Relaxed structures from a DFT study of interstitial H in amorphous Ga-Zn oxide (Ga:Zn = 2:1)

They can include metastable forms and reference structures, such as a clean host or a free molecule. Learned potentials proposed many of the starting structures, and made any amorphous part.

A periodic cell (Ga48HO96Zn24, charge +1), relaxed in HSE06:
169
Lattice="12.7739 0 0 0 12.7739 0 0 0 12.7739" pbc="T T T"
Ga 8.95 1.654 0.114
Ga 0.882 4.571 0.083
O 7.108 4.869 0.328
O 2.611 11.587 0.329
Ga 3.608 5.594 0.538
H 5.943 10.546 0.491
Ga 9.065 11.466 0.509
Ga 4.244 12.405 0.511
Ga 4.272 8.576 0.724
Zn 3.424 2.953 1.014
O 10.854 7.855 1.011
Ga 1.939 10.004 1.016
O 0.062 9.992 1.097
O 9.827 0.233 1.218
Ga 7.243 8.846 1.236
Zn 1.567 0.135 1.338
O 12.642 0.957 1.267
O 3.257 1.117 1.294
Ga 11.562 6.181 1.299
O 7.656 10.616 1.271
O 2.216 4.542 1.441
O 7.83 2.388 1.48
Ga 6.45 3.738 1.703
Zn 8.382 5.759 1.73
O 12.605 3.956 1.783
O 10.151 5.101 1.915
O 8.311 7.659 2.096
O 5.65 8.421 2.051
O 5.192 12.251 2.054
O 3.068 8.977 2.247
Ga 11.219 0.666 2.348
O 4.968 2.971 2.43
O 4.239 5.932 2.357
Ga 9.901 8.388 2.536
O 10.362 10.128 2.481
O 12.742 6.501 2.655
O 1.3 11.47 2.731
Ga 11.102 3.805 2.85
Ga 12.281 10.607 2.814
O 6.986 5.086 2.931
Zn 4.401 1.136 3.079
Ga 8.481 1.728 3.117
O 10.326 2.146 3.053
Ga 1.057 4.654 3.073
Zn 3.025 7.232 3.23
Zn 6.019 6.897 3.393
Ga 6.429 11.942 3.362
O 8.137 12.702 3.435
Zn 4.037 4.39 3.593
Zn 4.576 9.512 3.633
O 11.456 12.138 3.572
O 2.292 3.401 3.81
Zn 9.57 11.402 3.807
O 10.322 7.419 4.07
Ga 12.194 7.407 4.145
O 12.71 9.245 4.073
O 6.258 10.32 4.087
O 1.916 5.99 4.163
O 12.082 4.24 4.347
Ga 2.116 11.895 4.285
O 7.702 2.523 4.523
O 5.544 0.362 4.564
O 2.843 0.789 4.597
O 4.474 7.631 4.609
Zn 7.18 4.357 4.747
O 7.345 7.557 4.828
O 3.413 10.688 4.767
O 5.207 4.455 5.187
Ga 1.985 2.405 5.274
Ga 8.958 6.911 5.328
Zn 7.393 9.446 5.298
O 9.099 10.399 5.36
Zn 7.086 1.039 5.579
O 0.798 11.632 5.582
O 8.756 5.103 5.671
O 0.286 1.824 5.795
Ga 0.264 9.845 5.8
Ga 1.315 5.92 5.874
O 12.647 7.088 5.893
Zn 4.261 0.445 6.119
Ga 12.036 3.501 6.054
Ga 4.333 7.215 6.358
Ga 12.707 0.182 6.518
O 10.318 2.673 6.463
O 1.046 4.229 6.451
Ga 3.293 10.326 6.541
Ga 4.935 3.312 6.554
O 3.224 2.611 6.675
O 1.749 9.328 6.725
Ga 10.18 10.866 6.742
O 10.924 12.575 6.673
O 8.251 0.094 6.773
O 11.595 9.732 6.838
O 2.65 6.638 6.947
O 9.484 7.761 6.886
O 5.706 1.621 6.956
Ga 9.434 4.259 7.189
O 4.216 8.916 7.243
Ga 9.668 1.135 7.255
O 11.282 4.759 7.416
Zn 11.407 7.779 7.412
O 6.916 9.669 7.423
O 3.398 11.954 7.381
O 5.662 6.871 7.691
O 5.948 3.934 7.931
Zn 2.195 3.621 8.032
Ga 1.927 8.032 8.047
Ga 8.495 8.79 8.011
Zn 7.523 11.611 8.082
O 8.42 2.595 8.281
O 9.237 10.469 8.34
O 0.481 12.701 8.285
Ga 5.667 8.645 8.373
O 8.437 5.319 8.471
Ga 6.582 5.499 8.533
Ga 6.576 2.081 8.594
O 0.19 8.165 8.671
O 0.582 2.916 8.822
Ga 2.206 12.124 8.831
Ga 12.176 4.273 8.977
O 10.281 0.931 9.095
O 6.782 0.227 9.247
O 10.641 7.221 9.385
O 7.793 7.875 9.437
O 3.15 4.507 9.475
O 2.032 10.446 9.546
Ga 11.837 0.012 9.557
O 2.71 7.547 9.624
Ga 9.512 2.451 9.805
O 0.377 5.655 9.788
Ga 9.05 6.509 9.785
Zn 0.179 9.909 9.79
O 11.456 11.059 9.839
O 2.697 0.774 9.858
O 10.772 3.739 10.026
O 5.139 9.132 10.027
O 5.587 2.438 10.118
Ga 2.232 5.88 10.242
Ga 12.267 7.222 10.19
Zn 1.249 1.967 10.345
Zn 4.436 1 10.404
O 6.35 5.282 10.432
Zn 9.661 10.612 10.365
Zn 4.623 4.017 10.625
Zn 3.158 9.201 10.635
O 7.602 10.739 10.629
O 12.546 0.778 11.027
Ga 6.935 12.46 10.998
O 8.326 2.647 11.235
Ga 6.514 9.393 11.187
O 12.455 8.63 11.316
Ga 7.66 4.336 11.409
O 9.061 5.544 11.351
O 5.267 12.728 11.78
Zn 10.635 4.429 11.862
O 0.86 2.945 12.027
O 2.125 5.749 12.043
O 8.347 0.07 12.081
Zn 6.277 6.49 12.086
O 7.265 8.138 12.27
O 10.116 10.335 12.273
O 12.09 5.576 12.426
Ga 12.227 1.834 12.487
O 2.746 8.98 12.473
O 4.434 4.068 12.566
O 4.549 7.006 12.564
O 10.563 2.597 12.661
O 5.345 10.069 12.653
Ga 11.536 9.253 12.762

A periodic cell (Ga48HO96Zn24, charge -1), relaxed in r2SCAN:
169
Lattice="12.7739 0 0 0 12.7739 0 0 0 12.7739" pbc="T T T"
O 5.329 9.986 0.026
Ga 0.822 4.553 0.096
Ga 8.893 1.696 0.344
O 7.05 4.937 0.384
O 2.825 11.607 0.436
Ga 9.08 11.514 0.548
Ga 4.67 11.701 0.452
Ga 3.559 5.588 0.562
Ga 4.229 8.537 0.746
O 10.765 7.899 0.943
Zn 3.446 2.926 1.038
O 0.071 10.025 1.065
Ga 1.958 10.062 1.071
O 12.638 0.848 1.171
Ga 11.476 6.226 1.21
Zn 1.664 0.167 1.329
O 9.826 0.265 1.306
Ga 7.111 9.006 1.255
O 2.159 4.604 1.467
O 7.766 10.692 1.486
O 12.581 3.916 1.74
Zn 8.333 5.874 1.7
O 3.01 1.339 1.79
O 7.883 2.434 1.815
Ga 6.533 3.787 1.802
O 10.096 5.134 1.882
O 5.337 12.358 2.007
O 8.235 7.767 2.094
O 5.602 8.403 2.135
O 3.054 8.976 2.275
Ga 11.28 0.69 2.366
O 4.224 5.929 2.394
O 5.032 3.02 2.464
O 12.694 6.523 2.53
Ga 9.852 8.45 2.504
O 10.421 10.163 2.466
O 1.354 11.426 2.698
Ga 11.091 3.868 2.825
Ga 12.312 10.615 2.802
Zn 4.46 1.125 3.04
O 7.024 5.16 3.017
O 10.41 2.175 3.106
Ga 1.033 4.702 3.065
Zn 3.036 7.236 3.264
Ga 6.531 11.961 3.344
Ga 8.575 1.782 3.397
Zn 6.051 6.915 3.439
Zn 4.094 4.38 3.617
O 11.528 12.157 3.589
O 8.224 12.74 3.578
Zn 4.62 9.486 3.657
Zn 9.624 11.408 3.813
O 2.317 3.55 3.913
O 10.338 7.452 4.01
O 12.744 9.231 4.041
Ga 12.231 7.384 4.082
O 6.282 10.352 4.107
O 1.751 6.157 4.154
O 12.144 4.345 4.283
Ga 2.17 11.871 4.258
O 5.573 0.377 4.552
O 2.881 0.735 4.698
O 4.477 7.612 4.658
O 7.768 2.554 4.799
Zn 7.168 4.386 4.808
O 3.458 10.657 4.772
O 7.346 7.58 4.877
Ga 2.077 2.365 5.239
O 5.224 4.441 5.265
Ga 8.998 6.955 5.284
Zn 7.405 9.469 5.322
O 9.169 10.298 5.307
O 8.841 5.134 5.524
O 0.838 11.592 5.538
Zn 7.049 1 5.697
O 0.372 1.819 5.726
Ga 0.266 9.816 5.778
Ga 1.281 5.973 5.9
O 12.588 7.123 5.881
Ga 12.113 3.499 5.963
Zn 4.293 0.41 6.148
O 10.478 2.615 6.086
Ga 12.738 0.175 6.421
Ga 4.325 7.197 6.411
O 1.019 4.292 6.493
O 10.958 12.546 6.517
Ga 4.964 3.257 6.619
Ga 3.312 10.297 6.551
O 3.227 2.622 6.701
O 1.755 9.303 6.711
Ga 10.177 10.862 6.715
O 8.337 12.734 6.666
O 9.514 7.755 6.877
O 11.624 9.754 6.868
Ga 9.716 1.165 6.987
Ga 9.438 4.172 6.977
O 2.625 6.649 6.985
O 5.697 1.562 7.055
O 4.227 8.902 7.299
O 11.241 4.685 7.364
Zn 11.404 7.787 7.405
O 6.925 9.656 7.433
O 3.396 11.921 7.41
O 8.602 2.631 7.74
O 5.628 6.829 7.745
Zn 2.18 3.638 8.018
O 5.92 3.875 8.043
Ga 8.502 8.75 8.017
Ga 1.916 8.066 8.093
Zn 7.581 11.618 8.061
O 0.446 12.665 8.211
O 9.252 10.436 8.332
O 8.407 5.304 8.368
Ga 5.706 8.61 8.429
Ga 6.569 5.462 8.601
O 0.15 8.118 8.681
Ga 6.509 2.126 8.808
O 0.565 2.876 8.777
Ga 2.134 12.05 8.806
O 10.278 0.965 8.882
Ga 12.148 4.235 8.923
O 6.944 0.266 9.22
Ga 9.453 2.536 9.436
O 10.571 7.209 9.43
O 7.737 7.814 9.402
Ga 11.773 0.035 9.46
O 3.102 4.528 9.453
O 1.983 10.341 9.486
Ga 8.998 6.402 9.747
O 2.689 7.539 9.662
Zn 0.105 9.88 9.749
O 0.328 5.622 9.76
O 11.422 11.073 9.807
O 2.515 0.602 9.987
O 10.745 3.694 9.984
O 5.111 9.181 10.05
O 5.155 2.282 10.073
O 7.802 2.783 10.15
Ga 2.174 5.867 10.247
Ga 12.204 7.17 10.224
Zn 1.179 1.949 10.323
Zn 9.645 10.6 10.365
O 6.257 5.256 10.49
Zn 4.223 0.791 10.617
Zn 4.528 3.979 10.64
Zn 3.132 9.175 10.67
O 7.625 10.735 10.671
O 12.438 0.784 10.96
Ga 7.035 12.502 10.96
O 8.961 5.418 11.316
O 12.412 8.629 11.297
Ga 6.422 9.484 11.284
Ga 7.567 4.159 11.428
O 5.352 12.543 11.721
Zn 10.564 4.382 11.817
O 0.775 2.944 11.989
O 2.053 5.754 12.047
O 8.353 0.15 12.144
Zn 6.288 6.506 12.091
O 7.223 8.196 12.308
O 10.122 10.405 12.274
Ga 12.15 1.803 12.449
H 7.902 2.797 12.354
O 12.013 5.573 12.354
O 2.682 8.992 12.498
O 10.483 2.586 12.633
O 4.327 4.048 12.568
O 4.519 6.983 12.578
Ga 11.527 9.296 12.749

A periodic cell (Ga48HO96Zn24, charge -1), relaxed in HSE06:
169
Lattice="12.7739 0 0 0 12.7739 0 0 0 12.7739" pbc="T T T"
O 5.33 9.981 0.025
Ga 0.819 4.541 0.111
Ga 8.897 1.688 0.33
O 7.057 4.92 0.37
Ga 9.082 11.508 0.53
O 2.836 11.59 0.455
Ga 4.677 11.691 0.464
Ga 3.554 5.58 0.563
Ga 4.237 8.533 0.746
O 10.788 7.888 0.947
Zn 3.431 2.938 1.059
O 0.084 10.017 1.07
Ga 1.968 10.047 1.07
O 12.636 0.839 1.166
Ga 11.487 6.214 1.234
Ga 7.119 8.985 1.241
Zn 1.666 0.156 1.341
O 9.823 0.255 1.294
O 2.16 4.596 1.472
O 7.79 10.659 1.457
Zn 8.343 5.851 1.698
O 3.027 1.32 1.768
O 7.882 2.421 1.794
Ga 6.536 3.776 1.784
O 12.593 3.912 1.764
O 10.111 5.13 1.913
O 5.354 12.348 2.01
O 8.249 7.75 2.066
O 5.612 8.4 2.128
O 3.064 8.969 2.272
Ga 11.276 0.68 2.352
O 4.222 5.92 2.391
O 5.041 3.017 2.453
Ga 9.855 8.439 2.49
O 10.437 10.142 2.472
O 12.694 6.524 2.554
O 1.355 11.425 2.712
Ga 11.104 3.855 2.841
Ga 12.32 10.609 2.804
Zn 4.476 1.123 3.019
O 7.022 5.147 3
O 10.41 2.165 3.088
Ga 1.042 4.686 3.079
Zn 3.043 7.225 3.263
Ga 8.579 1.763 3.368
Zn 6.054 6.915 3.432
Ga 6.521 11.966 3.369
Zn 4.107 4.372 3.619
O 11.523 12.149 3.57
O 8.22 12.729 3.559
Zn 4.615 9.481 3.665
Zn 9.624 11.394 3.797
O 2.326 3.533 3.917
O 10.333 7.463 4.009
O 12.753 9.236 4.05
Ga 12.219 7.401 4.084
O 6.27 10.356 4.111
O 1.77 6.132 4.154
O 12.158 4.329 4.291
Ga 2.17 11.869 4.269
O 5.579 0.385 4.56
O 2.885 0.728 4.705
O 4.476 7.608 4.663
O 7.794 2.542 4.773
Zn 7.188 4.368 4.785
O 3.448 10.654 4.789
O 7.355 7.588 4.858
Ga 2.09 2.354 5.243
O 5.248 4.407 5.257
Ga 8.995 6.959 5.278
Zn 7.4 9.474 5.321
O 9.156 10.323 5.314
O 8.842 5.143 5.526
O 0.835 11.604 5.544
Zn 7.054 1.025 5.701
O 0.391 1.824 5.748
Ga 0.273 9.832 5.779
Ga 1.28 5.976 5.889
O 12.593 7.125 5.87
Ga 12.129 3.501 5.972
O 10.5 2.62 6.084
Zn 4.295 0.41 6.153
Ga 12.741 0.183 6.432
Ga 4.315 7.223 6.419
O 1.019 4.308 6.505
O 10.964 12.555 6.526
Ga 4.968 3.256 6.622
Ga 3.311 10.304 6.568
O 3.23 2.637 6.701
O 1.75 9.324 6.735
Ga 10.173 10.878 6.712
O 8.344 12.762 6.674
O 11.614 9.765 6.837
O 9.504 7.766 6.867
Ga 9.729 1.182 6.985
Ga 9.455 4.184 6.967
O 2.613 6.675 6.972
O 5.698 1.566 7.063
O 4.243 8.917 7.298
O 11.246 4.685 7.371
Zn 11.395 7.812 7.373
O 6.928 9.657 7.431
O 3.392 11.926 7.42
O 8.629 2.657 7.726
O 5.617 6.829 7.742
Zn 2.18 3.651 8.021
Ga 8.503 8.76 8.012
O 5.902 3.871 8.056
Ga 1.887 8.061 8.089
Zn 7.589 11.634 8.057
O 0.446 12.678 8.219
O 9.251 10.442 8.326
O 8.394 5.318 8.362
Ga 5.721 8.605 8.43
Ga 6.56 5.458 8.592
O 0.124 8.14 8.666
Ga 6.475 2.118 8.829
O 0.572 2.903 8.799
Ga 2.132 12.063 8.815
O 10.28 0.981 8.879
Ga 12.142 4.244 8.934
O 6.921 0.26 9.231
Ga 9.446 2.548 9.421
O 10.535 7.247 9.437
O 7.72 7.823 9.382
Ga 11.765 0.045 9.458
O 3.083 4.557 9.463
O 1.977 10.367 9.508
Ga 8.978 6.411 9.74
O 2.644 7.547 9.662
O 0.298 5.648 9.771
Zn 0.109 9.9 9.771
O 11.418 11.087 9.799
O 2.517 0.606 9.998
O 10.738 3.694 9.98
O 5.115 9.174 10.045
O 5.131 2.284 10.086
O 7.792 2.78 10.131
Ga 12.178 7.204 10.19
Zn 1.172 1.948 10.332
Ga 2.145 5.879 10.264
Zn 9.652 10.592 10.369
O 6.256 5.253 10.48
Zn 4.221 0.785 10.643
Zn 4.511 3.99 10.638
Zn 3.131 9.178 10.664
O 7.624 10.728 10.682
O 12.429 0.788 10.957
Ga 7.03 12.489 10.966
O 8.957 5.41 11.297
O 12.405 8.632 11.294
Ga 6.416 9.48 11.284
Ga 7.565 4.158 11.408
O 5.355 12.535 11.735
Zn 10.564 4.378 11.813
O 0.773 2.935 12.006
O 8.355 0.144 12.135
O 2.042 5.744 12.059
Zn 6.274 6.49 12.09
H 7.903 2.787 12.332
O 7.206 8.184 12.295
O 10.141 10.402 12.275
O 12.01 5.543 12.391
Ga 12.149 1.796 12.45
O 2.694 8.989 12.498
O 10.485 2.575 12.628
O 4.316 4.047 12.567
O 4.513 6.975 12.589
Ga 11.538 9.289 12.759

A periodic cell (Ga48HO96Zn24, charge -1), relaxed in r2SCAN:
169
Lattice="12.7739 0 0 0 12.7739 0 0 0 12.7739" pbc="T T T"
Ga 0.864 4.572 0.003
O 5.239 10.054 0.033
O 4.592 4.047 0.12
O 7.122 4.942 0.309
O 2.765 11.576 0.449
Ga 4.598 11.808 0.407
Ga 3.584 5.583 0.607
Ga 4.2 8.554 0.716
O 9.759 0.02 0.899
O 10.866 7.792 1.042
Ga 1.919 10.027 1.041
Ga 9.343 11.002 0.953
O 0.034 9.973 1.074
O 12.62 0.882 1.155
Zn 1.614 0.145 1.328
H 6.729 1.555 1.26
Ga 11.511 6.066 1.305
Ga 7.043 8.962 1.26
O 7.238 2.337 1.548
O 2.045 4.716 1.491
O 7.663 10.649 1.493
Ga 5.944 3.956 1.563
O 3.085 1.218 1.69
Zn 8.258 5.799 1.668
Zn 2.9 3.019 1.783
O 12.461 4.006 1.753
O 5.448 12.529 1.875
O 10.02 5.111 1.967
O 8.19 7.703 2.036
Ga 11.059 0.678 2.054
O 5.533 8.405 2.132
O 2.99 8.972 2.266
O 4.151 5.971 2.42
O 10.26 10.127 2.427
Ga 9.805 8.343 2.491
O 12.664 6.495 2.703
O 1.278 11.452 2.721
O 10.116 2.118 2.826
O 4.765 3.154 2.782
Ga 10.972 3.749 2.817
Ga 12.282 10.66 2.767
O 6.822 5.149 2.906
Ga 8.287 1.767 3.049
Zn 4.452 1.154 3.067
Ga 0.845 4.763 3.134
Ga 6.487 11.897 3.247
Zn 2.953 7.304 3.296
Zn 5.97 6.94 3.447
O 11.364 12.198 3.354
O 8.165 12.74 3.412
Zn 4.545 9.488 3.665
O 2.1 3.438 3.783
Zn 3.844 4.598 3.828
Zn 9.617 11.527 3.965
O 10.233 7.466 4.071
O 12.567 9.286 4.055
O 6.228 10.329 4.073
O 1.897 6.009 4.226
Ga 12.097 7.446 4.164
O 11.983 4.225 4.298
Ga 2.093 11.967 4.272
O 5.54 0.322 4.517
O 7.587 2.562 4.509
Zn 7.485 4.431 4.532
O 2.779 0.835 4.731
O 4.428 7.657 4.693
O 3.41 10.737 4.699
O 7.291 7.578 4.871
Ga 1.909 2.463 5.321
O 9.064 10.349 5.327
Ga 8.923 7.004 5.401
Zn 7.304 9.477 5.363
O 0.727 11.665 5.505
Zn 7.019 1.035 5.582
O 4.787 4.938 5.553
O 8.772 5.177 5.704
O 0.209 1.819 5.81
Ga 0.212 9.9 5.774
Ga 1.266 5.939 5.948
O 12.541 7.037 5.894
O 10.159 2.724 6.044
Ga 11.957 3.457 6.008
Zn 4.25 0.497 6.11
Ga 4.405 6.711 6.277
O 10.87 12.479 6.305
O 1.013 4.196 6.403
O 1.721 9.287 6.547
Ga 3.275 10.303 6.463
Ga 12.65 0.171 6.556
O 8.249 0.111 6.721
O 3.245 2.69 6.652
Ga 4.94 3.439 6.654
Ga 10.123 10.82 6.744
Ga 9.751 1.158 6.938
O 5.7 1.713 6.948
O 9.471 7.861 6.93
O 11.586 9.743 6.881
O 2.651 6.552 7.008
Ga 9.382 4.153 7.195
O 3.417 11.933 7.314
Zn 11.436 7.811 7.443
O 3.985 8.897 7.402
O 6.831 9.626 7.436
O 11.261 4.533 7.461
O 5.634 6.871 7.75
O 6.14 3.991 7.902
Ga 2.158 8.131 8.01
Zn 2.308 3.674 8.057
Ga 8.419 8.829 8.091
O 8.549 2.552 8.184
Zn 7.591 11.773 8.214
O 0.492 12.581 8.25
O 9.156 10.541 8.34
O 10.921 1.315 8.406
Ga 5.517 8.669 8.371
O 8.509 5.293 8.494
Ga 6.669 2.169 8.625
Ga 6.664 5.584 8.613
O 0.348 8.174 8.612
Ga 2.227 12.091 8.773
O 0.782 2.904 8.854
Ga 12.26 4.149 9
O 6.822 0.35 9.322
O 10.808 7.107 9.282
O 3.355 4.492 9.503
O 7.876 7.773 9.468
O 2.059 10.397 9.489
Ga 11.749 0.076 9.566
Ga 9.735 2.208 9.669
O 0.502 5.589 9.735
O 2.807 7.544 9.657
Zn 0.163 9.931 9.668
O 2.821 0.728 9.763
Ga 9.199 6.482 9.767
O 11.441 11.062 9.761
O 5.575 2.484 10.116
O 10.921 3.587 10.09
Ga 12.436 7.189 10.093
O 5.155 9.244 10.06
Ga 2.358 5.856 10.185
Zn 4.584 0.888 10.311
Zn 1.417 1.907 10.352
O 6.381 5.317 10.482
Zn 9.672 10.963 10.507
O 9.913 0.506 10.585
Zn 3.158 9.216 10.665
O 7.672 10.952 10.818
Zn 4.707 4.003 10.857
O 12.751 0.697 10.959
O 8.413 2.749 11.014
Ga 7.148 12.77 11.226
O 12.54 8.582 11.253
Ga 6.415 9.701 11.315
Ga 7.766 4.375 11.419
O 9.181 5.587 11.38
O 5.325 12.576 11.678
Zn 10.629 4.279 11.867
O 0.883 2.924 12.013
O 2.235 5.611 11.984
Zn 6.324 6.63 12
Ga 9.091 1.176 12.188
O 7.182 8.317 12.275
O 10.155 10.185 12.302
Ga 12.242 1.767 12.351
O 12.069 5.553 12.393
O 2.642 8.941 12.479
O 4.557 6.97 12.603
O 10.544 2.434 12.669
Ga 11.6 9.11 12.702

A periodic cell (Ga48HO96Zn24, charge -1), relaxed in HSE06:
169
Lattice="12.7739 0 0 0 12.7739 0 0 0 12.7739" pbc="T T T"
Ga 0.862 4.555 0.023
O 5.239 10.05 0.022
O 4.6 4.054 0.12
O 7.129 4.938 0.299
Ga 4.607 11.797 0.412
O 2.777 11.566 0.466
Ga 3.581 5.574 0.61
Ga 4.211 8.551 0.715
O 9.765 0.009 0.895
Ga 9.352 10.993 0.939
O 10.883 7.79 1.043
Ga 1.933 10.016 1.04
O 12.615 0.86 1.148
O 0.051 9.965 1.081
H 6.749 1.562 1.227
Ga 7.054 8.947 1.246
Zn 1.615 0.131 1.339
Ga 11.51 6.063 1.314
O 7.241 2.336 1.545
O 2.049 4.71 1.499
O 7.679 10.625 1.461
Ga 5.949 3.958 1.555
O 3.067 1.217 1.717
Zn 8.27 5.784 1.661
Zn 2.908 3.018 1.797
O 12.482 3.979 1.772
O 5.438 12.51 1.889
Ga 11.061 0.661 2.049
O 10.034 5.097 1.973
O 8.208 7.691 2.01
O 5.545 8.403 2.122
O 3.003 8.968 2.264
O 4.151 5.963 2.42
O 10.264 10.118 2.415
Ga 9.81 8.338 2.481
O 12.653 6.481 2.711
O 1.28 11.451 2.739
O 10.124 2.107 2.812
O 4.774 3.153 2.771
Ga 10.987 3.734 2.816
Ga 12.294 10.654 2.769
O 6.828 5.143 2.896
Ga 8.296 1.752 3.029
Zn 4.459 1.155 3.058
Ga 0.848 4.755 3.144
Zn 2.966 7.292 3.298
Ga 6.467 11.912 3.276
O 11.359 12.18 3.343
Zn 5.978 6.944 3.439
O 8.153 12.732 3.394
Zn 4.537 9.488 3.671
O 2.113 3.447 3.806
Zn 3.858 4.591 3.828
Zn 9.603 11.509 3.936
O 10.237 7.471 4.063
O 12.571 9.282 4.056
O 6.217 10.335 4.073
O 1.876 6.02 4.224
Ga 12.097 7.445 4.163
O 11.987 4.209 4.3
Ga 2.09 11.968 4.287
O 5.538 0.334 4.528
O 7.611 2.559 4.483
Zn 7.518 4.424 4.513
O 4.432 7.651 4.696
O 3.403 10.741 4.718
O 2.768 0.834 4.754
O 7.307 7.579 4.851
Ga 1.909 2.465 5.334
O 9.055 10.366 5.326
Ga 8.929 7.005 5.393
Zn 7.3 9.476 5.355
O 0.72 11.667 5.511
Zn 7.016 1.069 5.583
O 4.774 4.932 5.565
O 8.78 5.182 5.701
O 0.213 1.825 5.828
Ga 0.211 9.902 5.772
Ga 1.259 5.941 5.944
O 12.536 7.035 5.889
Ga 11.958 3.46 6.013
Zn 4.243 0.504 6.122
O 10.161 2.731 6.054
Ga 4.399 6.701 6.275
O 10.873 12.484 6.319
O 1.007 4.206 6.41
Ga 3.264 10.312 6.48
Ga 12.651 0.174 6.562
O 1.713 9.299 6.558
O 8.251 0.142 6.718
O 3.239 2.702 6.665
Ga 4.928 3.447 6.674
Ga 10.119 10.826 6.735
Ga 9.761 1.165 6.937
O 9.461 7.87 6.917
O 11.574 9.745 6.857
O 5.697 1.729 6.951
O 2.643 6.564 6.995
Ga 9.384 4.159 7.196
O 3.412 11.937 7.328
Zn 11.426 7.822 7.431
O 3.969 8.907 7.415
O 6.821 9.604 7.421
O 11.26 4.529 7.465
O 5.623 6.869 7.746
O 6.13 3.997 7.912
Ga 2.152 8.128 8.006
Zn 2.296 3.688 8.065
Ga 8.409 8.833 8.076
O 8.543 2.568 8.191
Zn 7.611 11.804 8.21
O 9.143 10.543 8.321
O 0.494 12.595 8.253
O 10.911 1.319 8.409
Ga 5.51 8.668 8.362
O 8.504 5.307 8.48
Ga 6.668 2.175 8.631
Ga 6.663 5.59 8.608
O 0.342 8.191 8.603
Ga 2.222 12.102 8.785
O 0.78 2.923 8.874
Ga 12.253 4.157 9.006
O 6.823 0.358 9.326
O 10.801 7.117 9.272
O 3.341 4.514 9.51
O 7.881 7.777 9.453
O 2.053 10.419 9.511
Ga 11.738 0.082 9.565
Ga 9.728 2.213 9.67
O 0.487 5.604 9.741
O 2.779 7.544 9.66
Zn 0.165 9.942 9.681
O 11.435 11.07 9.743
O 2.821 0.726 9.783
Ga 9.196 6.489 9.756
O 5.562 2.483 10.107
O 10.915 3.589 10.084
Ga 12.43 7.208 10.069
O 5.162 9.239 10.053
Ga 2.339 5.862 10.203
Zn 4.584 0.884 10.33
Zn 1.407 1.903 10.357
O 6.388 5.316 10.474
Zn 9.677 10.956 10.512
O 9.914 0.511 10.578
Zn 3.158 9.217 10.659
Zn 4.708 4.01 10.842
O 7.67 10.949 10.82
O 12.74 0.696 10.957
O 8.414 2.755 11.015
O 12.536 8.579 11.25
Ga 7.153 12.767 11.226
Ga 6.416 9.697 11.31
Ga 7.771 4.379 11.409
O 9.183 5.585 11.361
O 5.337 12.588 11.7
Zn 10.631 4.275 11.859
O 0.88 2.912 12.028
O 2.226 5.598 11.996
Zn 6.309 6.618 12.001
Ga 9.103 1.173 12.183
O 7.168 8.308 12.263
O 10.177 10.18 12.3
Ga 12.243 1.756 12.355
O 12.069 5.526 12.423
O 2.654 8.942 12.481
O 4.548 6.963 12.614
O 10.548 2.424 12.66
Ga 11.615 9.106 12.707
